Relaxed surfaces of SiS (Pnma)

Miller indices refer to the conventional cell with roughly a = 10.1 Å, b = 3.3 Å, c = 4.6 Å. A slab's termination, or an adsorbate's site, needn't be the most stable one. Unless it was free, the lattice is the bulk crystal's, which may come from another functional.

A (210) slab (16 S and 16 Si atoms), relaxed in r2SCAN+rVV10 with the first 12 atoms held:
32
Lattice="4.6386 0 0 0 12.0398 0 0 0 24.6886" pbc="T T F"
S 2.799 3.063 10.794
S 4.159 9.083 10.794
S 0.48 0.578 11.137
S 1.839 6.598 11.137
Si 0.328 5.389 12.314
Si 1.992 11.409 12.314
Si 4.311 2.47 12.374
Si 2.647 8.49 12.374
S 2.799 1.261 13.551
S 4.159 7.281 13.551
S 1.839 4.796 13.894
S 0.48 10.816 13.894
Si 3.324 0.997 7.608
Si 3.634 7.017 7.608
S 2.774 5.037 7.984
S 4.184 11.057 7.984
S 0.379 2.498 8.334
S 1.94 8.518 8.334
Si 4.202 4.37 9.491
Si 2.756 10.39 9.491
Si 1.858 1.404 9.565
Si 0.461 7.424 9.565
Si 4.178 0.435 15.124
Si 2.78 6.455 15.124
Si 0.437 3.489 15.198
Si 1.882 9.509 15.198
S 4.259 5.361 16.355
S 2.698 11.381 16.355
S 1.865 2.822 16.705
S 0.454 8.842 16.705
Si 1.004 0.842 17.081
Si 1.315 6.862 17.081

A (101) slab (12 S and 12 Si atoms), relaxed in r2SCAN+rVV10 with the first 8 atoms held:
24
Lattice="3.2939 0 0 0 11.0939 0 0 0 25.9172" pbc="T T F"
S 2.47 1.28 11.074
S 2.47 7.228 11.945
Si 2.47 4.837 12.157
Si 2.47 10.658 12.752
Si 0.823 8.194 13.165
Si 0.823 2.921 13.76
S 0.823 0.53 13.972
S 0.823 6.478 14.844
S 2.47 9.413 7.241
Si 2.47 0.417 7.748
S 2.47 5.331 7.658
Si 0.823 6.245 8.758
Si 2.47 8.329 9.112
Si 0.823 0.44 9.641
S 0.823 9.424 10.284
S 0.823 4.699 10.574
S 2.47 3.058 15.343
S 2.47 9.428 15.633
Si 2.47 7.318 16.277
Si 0.823 10.522 16.805
Si 2.47 1.513 17.16
Si 0.823 7.341 18.169
S 0.823 2.427 18.259
S 0.823 9.438 18.676

A (111) slab (16 S and 16 Si atoms), relaxed in r2SCAN+rVV10 with the first 8 atoms held:
32
Lattice="5.6891 0 0 1.9071 10.4294 0 0 0 24.1497" pbc="T T F"
Si 3.022 4.181 11.553
S 3.851 9.773 11.563
Si 7.354 9.298 11.92
S 4.789 1.173 12.05
S 0.836 4.416 12.1
Si 5.867 6.72 12.23
Si 2.603 1.408 12.597
S 3.68 6.244 12.587
S 2.44 2.846 6.771
Si 3.068 9.853 6.887
S 1.785 8.163 7.301
Si 0.487 2.02 7.395
Si 3.848 3.335 8.328
S 5.734 10.368 8.939
Si 7.082 8.565 9.444
Si 3.4 10.079 9.362
S 3.006 4.963 9.471
S 0.946 1.887 9.592
Si 4.481 1.73 9.986
S 5.787 6.897 9.997
Si 1.144 3.858 14.164
S 1.745 9.121 14.153
S 4.679 3.702 14.558
S 2.619 0.626 14.679
Si 6.139 7.453 14.705
Si 4.132 5.939 14.787
S 1.798 5.65 15.211
Si 1.777 2.253 15.822
Si 5.138 3.569 16.755
S 5.747 7.855 16.848
Si 4.464 6.165 17.263
S 3.185 2.742 17.379

A (101) slab (48 S and 48 Si atoms), relaxed in r2SCAN+rVV10 with the first 40 atoms held:
96
Lattice="6.5877 0 0 0 22.1879 0 0 0 26.8046" pbc="T T F"
S 0.823 6.478 11.074
S 4.117 6.478 11.074
S 0.823 17.572 11.074
S 4.117 17.572 11.074
S 2.47 3.219 11.517
S 5.764 3.219 11.517
S 2.47 14.313 11.517
S 5.764 14.313 11.517
S 2.47 9.167 12.389
S 5.764 9.167 12.389
S 2.47 20.261 12.389
S 5.764 20.261 12.389
Si 2.47 6.776 12.601
Si 5.764 6.776 12.601
Si 2.47 17.87 12.601
Si 5.764 17.87 12.601
Si 2.47 1.503 13.196
Si 5.764 1.503 13.196
Si 2.47 12.597 13.196
Si 5.764 12.597 13.196
Si 0.823 10.133 13.609
Si 4.117 10.133 13.609
Si 0.823 21.227 13.609
Si 4.117 21.227 13.609
Si 0.823 4.861 14.204
Si 4.117 4.861 14.204
Si 0.823 15.954 14.204
Si 4.117 15.954 14.204
S 0.823 2.469 14.416
S 4.117 2.469 14.416
S 0.823 13.563 14.416
S 4.117 13.563 14.416
S 0.823 8.418 15.287
S 4.117 8.418 15.287
S 0.823 19.512 15.287
S 4.117 19.512 15.287
S 2.47 5.159 15.731
S 5.764 5.159 15.731
S 2.47 16.252 15.731
S 5.764 16.252 15.731
S 4.117 4.409 6.693
S 0.823 14.074 6.826
S 2.425 11.06 7.601
S 5.81 11.06 7.601
S 2.469 18.106 8.116
S 5.766 18.106 8.116
S 2.495 7.119 8.162
S 5.74 7.119 8.162
Si 2.219 13.143 8.171
Si 6.016 13.143 8.171
Si 2.867 4.7 8.427
Si 5.368 4.7 8.427
Si 0.823 8.091 9.344
Si 4.117 8.143 9.34
Si 0.823 18.985 9.256
Si 4.117 18.974 9.256
Si 2.493 10.155 9.547
Si 5.742 10.155 9.547
Si 0.823 2.911 9.911
Si 4.117 3.118 9.936
Si 4.117 13.735 9.863
S 4.117 0.172 10.101
Si 2.485 20.88 10.102
Si 5.75 20.88 10.102
S 0.823 0.175 10.152
Si 0.823 13.382 10.196
S 4.117 11.475 10.521
S 0.823 11.245 10.715
S 2.446 0.267 16.159
S 5.789 0.267 16.159
S 2.497 11.328 16.234
S 5.737 11.328 16.234
Si 2.438 9.128 16.737
Si 5.797 9.128 16.737
Si 2.498 20.338 16.788
Si 5.737 20.338 16.788
Si 4.117 1.477 17.195
Si 0.823 12.686 17.155
Si 2.598 3.567 17.482
Si 5.637 3.567 17.482
Si 2.368 14.707 17.502
Si 5.867 14.707 17.502
Si 4.117 11.815 17.76
Si 0.823 0.371 17.858
S 0.823 4.19 18.561
S 4.117 4.573 18.637
S 4.117 15.436 18.561
S 0.823 15.706 18.636
Si 0.823 20.165 18.577
Si 4.117 9.529 18.721
Si 4.117 20.492 18.734
Si 0.823 9.737 18.9
S 4.117 0.484 19.116
S 0.823 11.96 19.162
S 2.505 9.161 20.134
S 5.729 9.161 20.134
